Relaxed crystal structures

Ca3Mg9Al8Si12O48 (C2), relaxed in r2SCAN:
{"group": "C2", "cell": {"a": 16.37, "b": 11.555, "c": 11.498, "beta": 134.77}, "sites": [["Ca", "2a", 0, 0.0001, 0], ["Ca", "4c", 0.1251, 0.1261, 0.8745], ["Mg", "2a", 0, 0.5008, 0], ["Mg", "2b", 0, 0.2504, 0.5], ["Mg", "2b", 0, 0.75, 0.5], ["Mg", "4c", 0.1248, 0.6227, 0.376], ["Mg", "4c", 0.2475, 0.3747, 0.8724], ["Mg", "4c", 0.2512, 0.378, 0.3764], ["Al", "4c", 0.0026, 0.3773, 0.2536], ["Al", "4c", 0.0031, 0.8723, 0.2536], ["Al", "4c", 0.2457, 0.6268, 0.7449], ["Al", "4c", 0.2471, 0.625, 0.2473], ["Si", "2a", 0, 0.2557, 0], ["Si", "2a", 0, 0.745, 0], ["Si", "2b", 0, 0.001, 0.5], ["Si", "2b", 0, 0.4996, 0.5], ["Si", "4c", 0.1194, 0.626, 0.8684], ["Si", "4c", 0.1307, 0.1255, 0.3816], ["Si", "4c", 0.2495, 0.3754, 0.6258], ["Si", "4c", 0.2487, 0.8748, 0.8751], ["O", "4c", 0.0295, 0.5292, 0.828], ["O", "4c", 0.0284, 0.7216, 0.7257], ["O", "4c", 0.0423, 0.0262, 0.2451], ["O", "4c", 0.0434, 0.2249, 0.3439], ["O", "4c", 0.048, 0.4062, 0.6442], ["O", "4c", 0.0495, 0.3461, 0.147], ["O", "4c", 0.0474, 0.8336, 0.9478], ["O", "4c", 0.0495, 0.9094, 0.4531], ["O", "4c", 0.0949, 0.5914, 0.544], ["O", "4c", 0.0959, 0.6541, 0.1463], ["O", "4c", 0.0974, 0.0937, 0.6428], ["O", "4c", 0.1004, 0.1681, 0.0539], ["O", "4c", 0.1517, 0.92, 0.8711], ["O", "4c", 0.1529, 0.3308, 0.9337], ["O", "4c", 0.1543, 0.4266, 0.4388], ["O", "4c", 0.1553, 0.8258, 0.3714], ["O", "4c", 0.1979, 0.7792, 0.7319], ["O", "4c", 0.2036, 0.2781, 0.6728], ["O", "4c", 0.2026, 0.4714, 0.1677], ["O", "4c", 0.2053, 0.9725, 0.2349], ["O", "4c", 0.2075, 0.5755, 0.858], ["O", "4c", 0.2079, 0.6752, 0.056], ["O", "4c", 0.221, 0.1745, 0.3745], ["O", "4c", 0.221, 0.0745, 0.5684]]}

SrCa3Ti4O12 (Pm), relaxed in r2SCAN:
{"group": "Pm", "cell": {"a": 5.421, "b": 7.679, "c": 5.462, "beta": 89.87}, "sites": [["Sr", "1a", -0.0031, 0, -0.0026], ["Ca", "1a", 0.4854, 0, 0.5129], ["Ca", "1b", 0.497, 0.5, 0.4457], ["Ca", "1b", 0.9851, 0.5, 0.9358], ["Ti", "2c", 0.4865, 0.252, 0.9775], ["Ti", "2c", 0.9892, 0.2535, 0.4719], ["O", "1a", 0.5466, 0, 0.9554], ["O", "1a", 0.926, 0, 0.4778], ["O", "1b", 0.0665, 0.5, 0.4864], ["O", "1b", 0.4225, 0.5, 0.0045], ["O", "2c", 0.2179, 0.2267, 0.7586], ["O", "2c", 0.2865, 0.2126, 0.267], ["O", "2c", 0.7154, 0.291, 0.6954], ["O", "2c", 0.7848, 0.2871, 0.1919]]}

CaSn(BO3)2 (R-3), relaxed in r2SCAN:
{"group": "R-3", "cell": {"a": 4.868, "c": 16.104}, "sites": [["Ca", "3a", 0, 0, 0], ["Sn", "3b", 0, 0, 0.5], ["B", "6c", 0, 0, 0.2396], ["O", "18f", 0.0292, 0.7331, 0.2419]]}

Ca2Al2Sn2O9 (Pbcn), relaxed in r2SCAN:
{"group": "Pbcn", "cell": {"a": 8.995, "b": 5.5, "c": 14.914}, "sites": [["Ca", "8d", 0.0669, 0.1376, 0.1459], ["Al", "8d", 0.1568, 0.3093, 0.5286], ["Sn", "8d", 0.1554, 0.3661, 0.834], ["O", "4c", 0, 0.4732, 0.25], ["O", "8d", 0.0146, 0.2279, 0.9259], ["O", "8d", 0.1618, 0.3089, 0.4095], ["O", "8d", 0.1674, 0.0353, 0.7723], ["O", "8d", 0.2271, 0.4199, 0.0717]]}
